Relaxed structures from a DFT study of interstitial Cr in GeSi3 (P-4m2)

They can include metastable forms and reference structures, such as a clean host or a free molecule. Learned potentials proposed many of the starting structures, and made any amorphous part.

A periodic cell (CrGe12Si36, charge +4, atomic moments summing to 2 μB), relaxed in r2SCAN:
49
Lattice="-3.8855 -7.7711 -5.4926 3.8855 -7.7711 5.4926 -7.7711 3.8855 5.4926" pbc="T T T"
Si -1.944 -9.725 -2.74
Si -5.89 -5.83 -2.691
Si -1.927 -5.83 -2.72
Si -1.96 -11.671 -1.415
Si -5.826 -7.789 -1.381
Si -1.949 -7.795 -1.397
Si -5.823 -3.853 -1.406
Si -1.955 -3.863 -1.403
Ge -0.02 -11.636 -0.01
Ge -7.755 -7.77 0.007
Ge -3.887 -7.764 -0.006
Ge -7.767 -3.902 -0.007
Ge -3.893 -3.889 -0.007
Ge -0.01 -3.895 -0.012
Ge -0.043 -0.018 0.012
Si -3.869 -9.709 1.41
Si 0.019 -9.696 1.411
Si -7.797 -5.835 1.421
Si -3.863 -5.826 1.4
Si -0.022 -5.827 1.405
Si 0.006 -1.962 1.425
Si -3.855 -1.949 1.401
Si -0.066 -13.59 1.48
Si -7.7 -1.942 1.473
Si -5.819 -9.729 2.729
Si -1.931 -9.717 2.723
Si 1.944 -9.703 2.748
Si -1.945 -5.821 2.749
Si 1.92 -5.825 2.726
Si -5.817 -5.749 2.689
Si -5.748 -1.947 2.779
Si -1.935 -1.942 2.75
Si -5.851 -11.75 4.042
Si -5.817 -7.683 4.037
Si -1.917 -7.785 4.058
Si 1.918 -7.75 4.068
Si -5.82 -3.879 4.132
Si -1.931 -3.879 4.093
Si -5.826 -0.009 4.13
Cr -5.846 -9.712 5.448
Ge -3.844 -7.767 5.483
Ge -0.001 -7.78 5.495
Ge -7.773 -3.875 5.479
Ge -3.855 -3.883 5.493
Ge -0.001 -3.883 5.488
Si -3.908 -5.823 6.903
Si 0.009 -5.829 6.876
Si -3.906 -1.941 6.919
Si -1.94 -5.908 8.188

A periodic cell (CrGe12Si36, charge +4, atomic moments summing to 3.2 μB), relaxed in r2SCAN:
49
Lattice="-3.8855 -7.7711 -5.4926 3.8855 -7.7711 5.4926 -7.7711 3.8855 5.4926" pbc="T T T"
Si -5.895 -5.828 -2.704
Si -1.941 -5.829 -2.718
Si -1.953 -11.665 -1.402
Si -5.828 -7.787 -1.381
Si -1.94 -7.788 -1.383
Si -5.82 -3.864 -1.398
Si -1.944 -3.869 -1.392
Ge -0.011 -11.61 -0.013
Ge -3.884 -7.773 -0.018
Ge -7.756 -3.915 -0.015
Ge -3.884 -3.88 -0.016
Ge -0.022 -0.009 -0.002
Si -3.874 -9.71 1.41
Si 0.012 -9.687 1.431
Si -7.791 -5.844 1.414
Si -3.862 -5.82 1.396
Si -0.011 -5.821 1.418
Si 0.011 -1.952 1.432
Si -3.864 -1.942 1.402
Si -0.076 -13.588 1.488
Si -7.701 -1.966 1.478
Si -5.823 -9.743 2.716
Si -1.939 -9.719 2.724
Si -9.707 -5.835 2.746
Si -5.815 -5.762 2.677
Si -1.944 -5.828 2.74
Si -1.938 -1.941 2.736
Si 1.941 -9.702 2.755
Si -5.758 -1.951 2.776
Si -5.83 -11.745 4.036
Si -5.831 -7.683 4.022
Si -1.932 -7.786 4.073
Si 1.928 -7.747 4.085
Si -5.821 -3.885 4.127
Si -1.935 -3.879 4.095
Si -5.827 -0.017 4.125
Cr -5.845 -9.685 5.486
Ge -3.863 -7.77 5.485
Ge -0.003 -7.766 5.485
Ge -7.766 -3.877 5.481
Ge -3.863 -3.894 5.482
Ge 0 -3.884 5.475
Ge -7.775 -0.004 5.478
Ge -3.875 -0.01 5.486
Si -3.914 -5.828 6.916
Si -0.009 -5.825 6.89
Si -3.898 -1.942 6.912
Si -1.951 -5.911 8.195
Si -5.836 -1.939 8.217

A periodic cell (CrGe12Si36, charge +2, atomic moments summing to 3.2 μB), relaxed in r2SCAN:
49
Lattice="-3.8855 -7.7711 -5.4926 3.8855 -7.7711 5.4926 -7.7711 3.8855 5.4926" pbc="T T T"
Si -1.937 -9.71 -2.716
Si -5.894 -5.833 -2.706
Si -1.94 -5.829 -2.707
Si -1.942 -11.673 -1.412
Si -5.821 -7.786 -1.391
Si -1.939 -7.778 -1.386
Si -5.821 -3.861 -1.411
Si -1.942 -3.876 -1.39
Ge -3.881 -11.653 -0.003
Ge -0.003 -11.636 0
Ge -7.763 -7.77 0.003
Ge -3.885 -7.772 0.007
Ge 0.004 -7.765 0.006
Ge -7.77 -3.901 -0.015
Ge -3.888 -3.886 0.005
Ge -0.007 -3.881 0.015
Ge -0.015 -0.016 0.015
Si -3.878 -9.717 1.393
Si 0.022 -9.704 1.415
Si -7.799 -5.834 1.412
Si -3.87 -5.832 1.39
Si -0.011 -5.83 1.407
Si -3.861 -1.946 1.394
Si 0.015 -1.95 1.438
Si -0.059 -13.591 1.483
Si -7.72 -1.946 1.469
Si -5.823 -9.712 2.721
Si -1.938 -9.718 2.722
Si -5.827 -5.754 2.693
Si -1.947 -5.824 2.749
Si 1.946 -9.714 2.769
Si -5.769 -1.939 2.777
Si -1.938 -1.942 2.755
Si -5.843 -11.726 4.019
Si -5.826 -7.697 4.011
Si -1.926 -7.786 4.061
Si 1.94 -7.752 4.08
Si -5.825 -3.882 4.111
Si -1.931 -3.889 4.084
Si -5.835 0 4.117
Cr -5.841 -9.712 5.467
Ge -3.866 -7.773 5.474
Ge 0.001 -7.78 5.493
Ge -3.866 -3.888 5.489
Si -3.917 -5.832 6.896
Si -0.009 -5.827 6.868
Si -3.891 -1.949 6.897
Si -1.955 -5.897 8.191
Si -5.834 -1.939 8.224

A periodic cell (CrGe12Si36, atomic moments summing to 3.3 μB), relaxed in r2SCAN:
49
Lattice="-3.8855 -7.7711 -5.4926 3.8855 -7.7711 5.4926 -7.7711 3.8855 5.4926" pbc="T T T"
Si -1.943 -9.716 -2.732
Si -5.877 -5.823 -2.711
Si -1.935 -5.831 -2.721
Si -1.937 -11.664 -1.409
Si -5.828 -7.775 -1.39
Si -1.95 -7.773 -1.408
Si -5.828 -3.862 -1.402
Si -1.933 -3.884 -1.401
Ge -3.882 -11.648 0.001
Ge -7.765 -7.773 0.019
Ge -3.88 -7.773 0.007
Ge -0.011 -7.772 0.003
Ge -7.767 -3.895 0.008
Ge -3.877 -3.878 0
Ge 0.004 -3.892 0.013
Ge -0.036 -0.052 0.029
Si -3.879 -9.706 1.399
Si 0.011 -9.72 1.397
Si -7.79 -5.83 1.406
Si -3.878 -5.821 1.391
Si 0.001 -5.837 1.403
Si -0.001 -1.964 1.43
Si -3.868 -1.938 1.392
Si -0.058 -13.637 1.467
Si -7.723 -1.931 1.462
Si -5.81 -9.704 2.731
Si -1.936 -9.713 2.734
Si 1.943 -9.724 2.746
Si -5.83 -5.763 2.716
Si -1.94 -5.818 2.744
Si 1.943 -5.834 2.748
Si -5.782 -1.924 2.78
Si -1.944 -1.944 2.762
Si -5.856 -11.702 4.035
Si -5.804 -7.701 3.998
Si -1.932 -7.768 4.053
Si 1.942 -7.779 4.078
Si -5.832 -3.868 4.105
Si -1.946 -3.888 4.093
Si -5.821 0.015 4.108
Cr -5.846 -9.706 5.485
Ge -7.764 -7.765 5.491
Ge -3.856 -7.77 5.468
Ge -0.002 -7.773 5.486
Ge -3.885 -3.896 5.502
Si -3.897 -5.843 6.885
Si -0.007 -5.826 6.871
Si -3.884 -1.955 6.899
Si -1.946 -5.857 8.213

A periodic cell (CrGe12Si36, charge -2, atomic moments summing to 2.6 μB), relaxed in r2SCAN:
49
Lattice="-3.8855 -7.7711 -5.4926 3.8855 -7.7711 5.4926 -7.7711 3.8855 5.4926" pbc="T T T"
Ge -3.877 -7.791 -5.475
Si -1.936 -9.706 -2.733
Si -5.865 -5.838 -2.723
Si -1.941 -5.82 -2.718
Si -1.927 -11.655 -1.408
Si -5.835 -7.782 -1.393
Si -1.946 -7.763 -1.415
Si -5.822 -3.879 -1.425
Si -1.941 -3.884 -1.413
Ge -3.879 -11.651 0.005
Ge 0.013 -11.636 0.025
Ge -3.875 -7.783 0.008
Ge 0 -7.758 0.009
Ge -7.754 -3.898 -0.004
Ge -3.877 -3.879 0.003
Ge -0.001 -3.872 0.016
Si -3.9 -9.714 1.413
Si 0.006 -9.705 1.406
Si -7.791 -5.827 1.394
Si -3.887 -5.83 1.395
Si 0.004 -5.817 1.402
Si -7.76 -1.93 1.436
Si -3.884 -1.939 1.396
Si 0.004 -1.936 1.423
Si -0.049 -13.603 1.466
Si -1.939 -9.715 2.734
Si -5.835 -5.793 2.726
Si -1.938 -5.827 2.744
Si -5.815 -9.722 2.774
Si 1.941 -9.714 2.753
Si -5.811 -1.934 2.763
Si -1.948 -1.946 2.757
Si -5.82 -11.72 4.017
Si -5.811 -7.715 4.011
Si -1.933 -7.775 4.055
Si 1.965 -7.774 4.071
Si -5.833 -3.881 4.085
Si -1.946 -3.894 4.083
Si -5.835 -0.003 4.095
Cr -5.848 -9.713 5.497
Ge -3.856 -7.759 5.475
Ge 0.015 -7.775 5.487
Ge -3.887 -3.897 5.503
Ge -3.894 -0.011 5.52
Si -3.903 -5.844 6.89
Si -0.017 -5.833 6.875
Si -3.88 -1.962 6.906
Si -1.953 -5.863 8.224
Si -5.821 -1.939 8.247

A periodic cell (CrGe12Si36, charge -2, atomic moments summing to 3.2 μB), relaxed in r2SCAN:
49
Lattice="-3.8855 -7.7711 -5.4926 3.8855 -7.7711 5.4926 -7.7711 3.8855 5.4926" pbc="T T T"
Si -1.943 -9.713 -2.731
Si -5.859 -5.825 -2.722
Si -1.934 -5.837 -2.712
Si -1.939 -11.654 -1.417
Si -5.83 -7.78 -1.408
Si -1.955 -7.77 -1.412
Si -5.833 -3.868 -1.418
Si -1.916 -3.885 -1.409
Ge -3.878 -11.644 0.02
Ge -7.76 -7.779 0.025
Ge -3.886 -7.776 0.006
Ge -0.013 -7.76 0.007
Ge -7.779 -3.915 0.006
Ge -3.872 -3.875 -0.004
Ge -0.024 -0.031 0.006
Si -0.043 -13.615 1.447
Si -3.912 -9.697 1.421
Si 0 -9.692 1.412
Si -7.791 -5.838 1.413
Si -3.882 -5.83 1.385
Si 0 -5.827 1.395
Si -7.738 -1.948 1.447
Si -3.875 -1.928 1.394
Si -0.002 -1.941 1.42
Si -1.946 -9.707 2.74
Si -5.828 -5.786 2.728
Si -1.938 -5.825 2.742
Si 1.943 -5.818 2.747
Si -5.835 -9.723 2.793
Si 1.944 -9.723 2.752
Si -5.794 -1.934 2.77
Si -1.946 -1.946 2.763
Si -5.856 -11.733 4.026
Si -5.795 -7.694 4.022
Si -1.932 -7.765 4.053
Si 1.942 -7.775 4.051
Si -5.844 -3.88 4.086
Si -1.948 -3.889 4.094
Si -5.807 -0.005 4.088
Cr -5.832 -9.713 5.491
Ge -3.842 -7.762 5.492
Ge 0.009 -7.772 5.48
Ge -7.761 -7.734 5.5
Ge -3.897 -3.893 5.504
Ge -7.742 0.011 5.509
Si -3.897 -5.845 6.885
Si -0.007 -5.839 6.873
Si -3.883 -1.958 6.908
Si -1.936 -5.885 8.21

A periodic cell (CrGe12Si36, charge -1, atomic moments summing to 2.9 μB), relaxed in r2SCAN:
49
Lattice="-3.8855 -7.7711 -5.4926 3.8855 -7.7711 5.4926 -7.7711 3.8855 5.4926" pbc="T T T"
Si -1.937 -9.718 -2.728
Si -5.87 -5.825 -2.715
Si -1.94 -5.836 -2.718
Si -1.933 -11.663 -1.402
Si -5.829 -7.776 -1.393
Si -1.951 -7.772 -1.412
Si -5.831 -3.867 -1.403
Si -1.926 -3.888 -1.409
Ge -3.886 -11.645 0.009
Ge -7.767 -7.776 0.024
Ge -3.88 -7.777 0.008
Ge -0.011 -7.771 0.003
Ge -7.776 -3.905 0.008
Ge -3.872 -3.876 -0.003
Ge -0.021 -0.045 0.022
Si -3.901 -9.704 1.416
Si 0.01 -9.715 1.396
Si -7.787 -5.83 1.402
Si -3.88 -5.823 1.386
Si 0.005 -5.831 1.395
Si 0.003 -1.958 1.425
Si -7.741 -1.92 1.437
Si -3.875 -1.935 1.389
Si -0.051 -13.637 1.457
Si -1.94 -9.713 2.739
Si 1.944 -9.725 2.75
Si -5.828 -5.776 2.722
Si -1.938 -5.819 2.741
Si -5.831 -9.712 2.775
Si 1.943 -5.829 2.753
Si -5.802 -1.931 2.769
Si -1.947 -1.945 2.76
Si -5.852 -11.719 4.03
Si -5.795 -7.693 4.009
Si -1.931 -7.765 4.052
Si 1.95 -7.778 4.071
Si -5.837 -3.873 4.095
Si -1.949 -3.888 4.091
Si -5.817 0.001 4.097
Cr -5.838 -9.712 5.492
Ge -7.75 -7.764 5.497
Ge 0.004 -7.771 5.484
Ge -3.85 -7.747 5.475
Ge -3.892 -3.887 5.502
Ge -7.757 0 5.503
Si -3.895 -5.833 6.883
Si -0.008 -5.827 6.87
Si -3.884 -1.955 6.903
Si -1.944 -5.864 8.218

A periodic cell (CrGe12Si36, charge -1, atomic moments summing to 3.5 μB), relaxed in r2SCAN:
49
Lattice="-3.8855 -7.7711 -5.4926 3.8855 -7.7711 5.4926 -7.7711 3.8855 5.4926" pbc="T T T"
Si -1.946 -9.715 -2.734
Si -5.868 -5.825 -2.706
Si -1.934 -5.836 -2.715
Si -1.935 -11.659 -1.418
Si -5.837 -7.782 -1.391
Si -1.958 -7.772 -1.405
Si -5.828 -3.86 -1.413
Si -1.926 -3.883 -1.405
Ge -3.875 -11.65 0.009
Ge -7.77 -7.772 0.026
Ge -3.889 -7.771 0.012
Ge -0.013 -7.762 0.006
Ge -7.77 -3.898 0.003
Ge -3.874 -3.877 -0.002
Ge -0.033 -0.046 0.02
Si -3.897 -9.705 1.402
Si 0.002 -9.708 1.4
Si -7.786 -5.829 1.411
Si -3.876 -5.821 1.388
Si 0.002 -5.831 1.402
Si -0.009 -1.961 1.425
Si -3.872 -1.929 1.39
Si -0.055 -13.629 1.463
Si -7.723 -1.939 1.462
Si -1.947 -9.71 2.735
Si -5.825 -5.759 2.725
Si -1.938 -5.819 2.749
Si -5.82 -9.712 2.75
Si -5.783 -1.927 2.783
Si -1.951 -1.946 2.769
Si -5.857 -11.709 4.03
Si -5.799 -7.701 4
Si -1.934 -7.767 4.05
Si 1.939 -7.782 4.067
Si -5.837 -3.869 4.099
Si -1.944 -3.886 4.097
Si -5.814 0.008 4.098
Cr -5.838 -9.705 5.488
Ge -7.762 -7.756 5.49
Ge -3.852 -7.77 5.471
Ge -0.001 -7.77 5.478
Ge -3.889 -3.901 5.505
Ge -7.756 -0.001 5.505
Si -3.889 -5.855 6.882
Si 0 -5.837 6.872
Si -3.88 -1.952 6.897
Si -1.938 -5.88 8.213
Si -5.826 -5.84 8.237
Si -5.823 -1.943 8.242

A periodic cell (CrGe12Si36, charge +1, atomic moments summing to 3.7 μB), relaxed in r2SCAN:
49
Lattice="-3.8855 -7.7711 -5.4926 3.8855 -7.7711 5.4926 -7.7711 3.8855 5.4926" pbc="T T T"
Si -1.938 -9.711 -2.732
Si -5.894 -5.831 -2.698
Si -1.944 -5.828 -2.73
Si -1.948 -11.664 -1.413
Si -5.825 -7.786 -1.391
Si -1.941 -7.772 -1.403
Si -5.819 -3.867 -1.406
Si -1.937 -3.88 -1.41
Ge -3.887 -11.651 0.001
Ge -0.015 -11.636 0.003
Ge -7.76 -7.778 0.018
Ge -3.881 -7.773 0.006
Ge -0.003 -7.765 0.005
Ge -7.76 -3.9 0.001
Ge -3.876 -3.887 -0.001
Ge -0.004 -3.882 0.008
Ge -0.017 -0.012 0.012
Si -3.885 -9.715 1.401
Si 0.009 -9.705 1.406
Si -7.785 -5.835 1.405
Si -3.867 -5.828 1.39
Si -0.007 -5.826 1.402
Si -3.866 -1.948 1.394
Si 0.013 -1.947 1.415
Si -0.078 -13.592 1.473
Si -7.706 -1.948 1.465
Si -5.829 -9.713 2.736
Si -1.942 -9.716 2.736
Si -5.82 -5.762 2.704
Si 1.933 -5.827 2.744
Si 1.944 -9.712 2.753
Si -1.942 -5.826 2.752
Si -5.768 -1.94 2.789
Si -1.934 -1.943 2.75
Si -5.831 -11.726 4.018
Si -5.833 -7.694 4.011
Si -1.931 -7.781 4.071
Si 1.939 -7.762 4.078
Si -5.822 -3.881 4.114
Si -1.937 -3.885 4.083
Si -5.822 -0.001 4.116
Cr -5.842 -9.707 5.475
Ge -3.867 -7.769 5.484
Ge 0.002 -7.781 5.495
Ge -3.868 -3.89 5.499
Si -3.906 -5.835 6.887
Si -0.006 -5.83 6.871
Si -3.895 -1.953 6.904
Si -1.95 -5.888 8.201

A periodic cell (CrGe12Si36, charge +3, atomic moments summing to 1.2 μB), relaxed in r2SCAN:
49
Lattice="-3.8855 -7.7711 -5.4926 3.8855 -7.7711 5.4926 -7.7711 3.8855 5.4926" pbc="T T T"
Si -1.943 -9.722 -2.735
Si -5.861 -5.823 -2.726
Si -1.931 -5.835 -2.693
Si -1.95 -11.671 -1.411
Si -5.829 -7.777 -1.393
Si -1.95 -7.799 -1.386
Si -5.827 -3.859 -1.407
Si -1.947 -3.863 -1.392
Ge -3.886 -11.646 -0.004
Ge -7.76 -7.772 0.005
Ge -3.896 -7.772 -0.003
Ge -0.003 -7.77 -0.004
Ge -7.776 -3.901 -0.017
Ge -3.894 -3.883 -0.005
Ge -0.005 -3.884 0
Ge -0.037 -0.034 -0.001
Si -3.883 -9.709 1.424
Si 0.016 -9.713 1.416
Si -7.798 -5.831 1.416
Si -3.869 -5.828 1.397
Si -0.011 -5.827 1.403
Si 0 -1.955 1.437
Si -3.87 -1.943 1.399
Si -0.015 -13.613 1.459
Si -7.756 -1.923 1.458
Si -1.935 -9.715 2.729
Si -5.823 -5.761 2.692
Si -1.942 -5.819 2.743
Si 1.929 -5.826 2.73
Si -5.824 -9.725 2.764
Si -5.786 -1.945 2.754
Si -1.949 -1.942 2.752
Si -5.862 -11.74 4.061
Si -1.919 -7.778 4.058
Si 1.931 -7.761 4.063
Si -5.804 -7.69 4.056
Si -5.826 -3.88 4.122
Si -1.936 -3.881 4.093
Si -5.83 -0.007 4.12
Cr -5.831 -9.715 5.461
Ge -7.771 -7.752 5.476
Ge 0.006 -7.776 5.483
Ge -3.847 -7.75 5.467
Ge -3.866 -3.885 5.492
Si -3.898 -5.826 6.905
Si 0.014 -5.825 6.87
Si -3.893 -1.947 6.922
Si -1.927 -5.893 8.19
Si -5.824 -5.828 8.239

A periodic cell (CrGe12Si36, charge +3, atomic moments summing to 2.6 μB), relaxed in r2SCAN:
49
Lattice="-3.8855 -7.7711 -5.4926 3.8855 -7.7711 5.4926 -7.7711 3.8855 5.4926" pbc="T T T"
Si -5.89 -5.828 -2.704
Si -1.942 -5.829 -2.703
Si -1.951 -11.666 -1.414
Si -5.825 -7.786 -1.387
Si -1.939 -7.79 -1.385
Si -5.818 -3.864 -1.405
Si -1.945 -3.869 -1.392
Ge -0.011 -11.614 -0.008
Ge -7.762 -7.778 -0.001
Ge -3.885 -7.765 -0.007
Ge -7.756 -3.911 -0.008
Ge -3.887 -3.875 -0.001
Ge -0.008 -3.887 0.001
Ge -0.027 -0.008 0.006
Si -3.872 -9.709 1.397
Si 0.013 -9.69 1.424
Si -7.791 -5.843 1.406
Si -3.862 -5.819 1.388
Si -0.008 -5.823 1.411
Si -3.866 -1.941 1.402
Si 0.012 -1.948 1.428
Si -0.064 -13.588 1.485
Si -7.714 -1.964 1.476
Si -5.822 -9.743 2.713
Si -1.94 -9.719 2.73
Si -5.816 -5.761 2.679
Si -1.944 -5.827 2.745
Si -1.938 -1.94 2.748
Si 1.942 -9.708 2.763
Si -9.706 -5.83 2.755
Si -5.766 -1.95 2.782
Si -5.83 -11.744 4.033
Si -5.828 -7.685 4.02
Si -1.929 -7.785 4.066
Si 1.926 -7.748 4.076
Si -5.821 -3.888 4.122
Si -1.933 -3.882 4.087
Si -5.831 -0.015 4.123
Cr -5.853 -9.688 5.451
Ge -3.861 -7.774 5.491
Ge -0.005 -7.772 5.498
Ge -7.767 -3.877 5.491
Ge -3.862 -3.898 5.489
Ge 0.002 -3.884 5.481
Si -3.913 -5.829 6.91
Si -0.005 -5.822 6.878
Si -3.896 -1.944 6.9
Si -1.948 -5.914 8.196
Si -5.834 -1.94 8.223

A periodic cell (CrGe12Si36, charge +3, atomic moments summing to 3.7 μB), relaxed in r2SCAN:
49
Lattice="-3.8855 -7.7711 -5.4926 3.8855 -7.7711 5.4926 -7.7711 3.8855 5.4926" pbc="T T T"
Si -1.938 -9.714 -2.722
Si -5.903 -5.833 -2.706
Si -1.938 -5.83 -2.717
Si -1.942 -11.673 -1.398
Si -5.824 -7.787 -1.384
Si -1.937 -7.775 -1.378
Si -5.823 -3.861 -1.404
Si -1.941 -3.876 -1.388
Ge -0.003 -11.637 -0.003
Ge -7.764 -7.773 -0.004
Ge -3.884 -7.776 -0.005
Ge -7.771 -3.902 -0.021
Ge -3.885 -3.888 -0.01
Ge -0.005 -3.885 0.004
Ge -0.011 -0.015 0.007
Si -3.878 -9.716 1.403
Si 0.022 -9.702 1.422
Si -7.802 -5.834 1.418
Si -3.875 -5.831 1.398
Si -0.008 -5.83 1.42
Si 0.017 -1.954 1.44
Si -3.86 -1.948 1.398
Si -0.07 -13.592 1.493
Si -7.709 -1.947 1.475
Si -5.822 -9.707 2.726
Si -1.937 -9.718 2.715
Si -5.83 -5.751 2.692
Si -1.947 -5.826 2.739
Si -1.935 -1.942 2.742
Si 1.946 -9.71 2.759
Si -5.761 -1.938 2.772
Si -5.843 -11.729 4.019
Si -5.829 -7.692 4.012
Si -1.927 -7.787 4.066
Si 1.941 -7.755 4.089
Si -5.823 -3.878 4.115
Si -1.931 -3.889 4.088
Si -5.834 -0.002 4.12
Cr -5.839 -9.712 5.492
Ge -3.867 -7.773 5.465
Ge 0.002 -7.778 5.481
Ge -7.763 -3.879 5.49
Ge -3.864 -3.882 5.479
Ge 0.002 -3.88 5.483
Si -3.92 -5.83 6.896
Si -0.015 -5.831 6.878
Si -3.888 -1.948 6.907
Si -1.96 -5.896 8.186
Si -5.828 -1.938 8.221

A periodic cell (CrGe12Si36, charge +2, atomic moments summing to 3.2 μB), relaxed in r2SCAN:
49
Lattice="-3.8855 -7.7711 -5.4926 3.8855 -7.7711 5.4926 -7.7711 3.8855 5.4926" pbc="T T T"
Si -5.841 -5.821 -2.776
Si -1.932 -9.705 -2.724
Si -1.97 -5.822 -2.744
Si -1.941 -11.648 -1.4
Si -5.82 -7.76 -1.417
Si -1.944 -7.757 -1.403
Si -5.823 -3.886 -1.42
Si -1.943 -3.885 -1.407
Ge -3.884 -11.642 0
Ge -0.009 -11.645 0.005
Ge -3.884 -7.782 0.002
Ge -0.011 -7.753 0.02
Ge -7.761 -3.88 -0.03
Ge -3.888 -3.905 -0.018
Ge -0.004 -3.905 -0.003
Ge -7.764 -7.68 0.08
Si -3.885 -1.942 1.344
Si 0.077 -1.928 1.35
Si -0.008 -13.595 1.392
Si -3.882 -9.714 1.407
Si 0.006 -9.712 1.401
Si -3.889 -5.829 1.389
Si -0.003 -5.82 1.422
Si -7.837 -1.94 1.364
Si -7.755 -5.745 1.458
Si -1.862 -1.948 2.65
Si -1.936 -9.709 2.734
Si -1.958 -5.835 2.736
Si -5.896 -1.934 2.667
Si -5.81 -9.698 2.754
Si 1.928 -9.71 2.763
Si -5.797 -5.815 2.755
Si 1.93 -5.819 2.763
Si -5.826 -11.652 4.082
Si -5.842 -7.759 4.099
Si -1.946 -7.776 4.082
Si 1.945 -7.768 4.085
Si -5.836 -3.87 4.105
Si -1.936 -3.894 4.081
Cr -3.864 -1.954 4.079
Si -5.829 0.009 4.096
Ge -7.767 -11.632 5.469
Ge -3.885 -7.764 5.471
Ge -0.004 -7.752 5.471
Ge -3.881 -3.971 5.591
Si -0.006 -5.825 6.87
Si -3.885 -1.938 6.944
Si -3.885 -5.907 6.961
Si -1.913 -5.822 8.238

A periodic cell (CrGe12Si36, charge +1, atomic moments summing to 3.7 μB), relaxed in r2SCAN:
49
Lattice="-3.8855 -7.7711 -5.4926 3.8855 -7.7711 5.4926 -7.7711 3.8855 5.4926" pbc="T T T"
Cr -3.904 -7.77 -2.789
Si -5.827 -5.814 -2.754
Si -1.949 -11.658 -1.429
Si -1.864 -7.771 -1.355
Si -5.811 -3.879 -1.41
Si -1.956 -3.893 -1.436
Si -5.904 -7.765 -1.341
Ge -3.867 -11.659 -0.003
Ge -3.874 -7.769 0.04
Ge -7.756 -3.887 -0.015
Ge -3.872 -3.88 -0.007
Si 0.004 -13.511 1.31
Si 0.009 -2.031 1.314
Si -3.87 -9.73 1.399
Si 0.012 -9.716 1.406
Si -7.757 -5.811 1.395
Si -3.868 -5.808 1.397
Si 0.008 -5.833 1.409
Si -7.755 -1.949 1.375
Si -3.874 -1.937 1.379
Si -5.814 -9.715 2.736
Si -1.931 -9.711 2.743
Si -9.703 -5.832 2.732
Si -5.811 -5.824 2.735
Si -1.933 -5.827 2.748
Si -5.814 -1.951 2.728
Si -9.699 -1.944 2.72
Si -1.941 -1.95 2.743
Si -5.801 -11.66 4.064
Si -5.798 -7.769 4.059
Si -1.933 -7.773 4.082
Si 1.932 -7.78 4.065
Si -5.796 -3.885 4.068
Si -1.92 -3.886 4.087
Si -5.822 -0.007 4.05
Ge -7.758 -7.701 5.422
Ge -7.773 -0.072 5.428
Ge -3.875 -7.771 5.484
Ge 0.008 -7.77 5.482
Ge -7.695 -3.887 5.522
Ge -3.866 -3.887 5.482
Ge -3.95 -0.005 5.539
Si -3.869 -5.83 6.872
Si 0.009 -5.834 6.876
Si -3.877 -1.964 6.897
Si -5.807 -5.835 8.22
Si -1.932 -5.83 8.223
Si -5.818 -1.947 8.233
Ge -3.877 -3.89 10.923

A periodic cell (CrGe12Si36, atomic moments summing to 3.3 μB), relaxed in r2SCAN:
49
Lattice="-3.8855 -7.7711 -5.4926 3.8855 -7.7711 5.4926 -7.7711 3.8855 5.4926" pbc="T T T"
Si -5.842 -5.847 -2.759
Si -1.953 -9.702 -2.718
Si -1.943 -5.844 -2.741
Si -5.845 -3.883 -1.482
Si -1.952 -11.654 -1.399
Si -5.841 -7.766 -1.406
Si -1.951 -7.765 -1.386
Si -1.882 -3.878 -1.444
Ge -7.824 -3.884 -0.063
Ge -3.829 -3.89 -0.098
Ge -0.023 -11.658 0.029
Ge -3.904 -7.767 0.003
Ge 0.001 -7.77 0.005
Ge -7.76 -7.745 0.028
Ge -0.003 -3.88 0.048
Ge -0.022 0 0.016
Si -0.008 -13.606 1.412
Si -3.901 -9.717 1.396
Si -0.009 -9.703 1.407
Si -7.779 -5.814 1.449
Si -3.906 -5.839 1.415
Si -0.009 -5.834 1.415
Cr -5.799 -3.88 1.438
Si -7.764 -1.937 1.427
Si -3.899 -1.937 1.419
Si -0.014 -1.932 1.421
Si -5.842 -9.713 2.74
Si -1.955 -9.699 2.727
Si -5.833 -5.913 2.833
Si -1.957 -5.821 2.752
Si 1.936 -5.822 2.758
Si -1.96 -1.94 2.768
Si -5.822 -1.846 2.822
Si -5.886 -11.661 4.057
Si -5.839 -7.827 4.143
Si -1.952 -7.772 4.071
Si 1.936 -7.768 4.084
Si -5.832 -3.876 4.076
Si -1.945 -3.884 4.094
Si -5.834 0.061 4.141
Ge -3.868 -7.774 5.505
Ge -0.015 -7.787 5.483
Ge -3.889 -3.869 5.489
Ge -0.007 -3.892 5.503
Si -3.892 -5.821 6.88
Si -0.01 -5.844 6.884
Si -3.902 -1.933 6.899
Si -5.828 -5.81 8.228
Si -1.949 -5.829 8.221
